Relaxed point defects in Ta2S (Pbcm)

Each is one defect in a periodic cell, named by the atoms that it adds and removes. Nearby atoms may have rearranged, and its site needn't be the most stable one. Unless it was free, the lattice is the bulk crystal's, which may come from another functional.

One interstitial N atom (NS24Ta48), relaxed in LDA with the lattice free:
73
Lattice="7.2672 5.5232 0 -7.2921 5.5567 0 0.0124 -5.5399 15.0314" pbc="T T T"
S 1.294 6.934 0.01
S -1.351 9.744 0.033
Ta -6.591 4.976 1.336
Ta 0.688 4.954 1.336
Ta -0.725 7.747 1.318
Ta -0.695 2.182 1.359
S -4.279 4.264 1.433
S -3.033 7.028 1.446
S 3.002 4.25 1.468
S 4.25 7.016 1.459
Ta 2.051 2.189 2.304
Ta -2.067 4.969 2.29
Ta 5.205 4.957 2.322
Ta 2.039 7.732 2.301
Ta -4.725 4.854 3.739
Ta 0.054 6.278 3.738
Ta -2.586 7.613 3.742
Ta -0.088 9.046 3.749
Ta 0.066 0.738 3.765
Ta -2.574 2.073 3.761
Ta -0.076 3.506 3.754
Ta 2.555 4.837 3.764
Ta -5.228 2.206 5.199
Ta 2.051 2.193 5.202
Ta -2.074 4.974 5.181
Ta 5.213 4.952 5.212
S 4.263 1.476 6.044
S -4.278 4.267 6.035
S -3.02 1.488 6.057
S 3.001 4.248 6.07
Ta -0.708 7.722 6.144
Ta 0.7 -0.586 6.166
Ta -0.712 2.207 6.185
Ta 0.689 4.959 6.167
S -1.303 -1.428 7.506
S 1.307 1.394 7.493
S -1.338 4.204 7.47
S 1.299 6.915 7.518
Ta -0.689 0.538 8.827
Ta 0.661 3.339 8.843
Ta -0.717 6.158 8.813
Ta 0.711 -2.197 8.853
S -3.031 1.179 8.92
S 4.26 1.311 8.939
S -4.283 4.077 8.915
S 2.969 4.04 8.972
Ta -2.058 3.218 9.683
Ta -5.246 0.581 9.838
Ta 2.033 0.573 9.78
Ta 5.206 3.383 9.819
Ta 0.071 -3.5 11.267
Ta 2.707 -2.007 11.267
Ta -0.042 -0.746 11.267
Ta -2.567 0.713 11.267
Ta 4.614 0.809 11.267
Ta 0.076 1.998 11.267
Ta 2.522 3.468 11.267
N -2.504 4.372 11.267
Ta -0.195 4.794 11.267
Ta -2.061 -2.14 12.715
Ta -5.246 0.581 12.696
Ta 2.033 0.573 12.754
Ta -2.058 3.218 12.852
S -4.298 -1.483 13.562
S 3.009 -1.48 13.619
S -3.031 1.179 13.615
S 4.26 1.311 13.596
Ta 0.711 -2.197 13.682
Ta -0.689 0.538 13.707
Ta 6.575 0.601 13.722
Ta 0.661 3.339 13.691
S 1.324 -4.165 15.017
S -1.303 -1.428 15.028
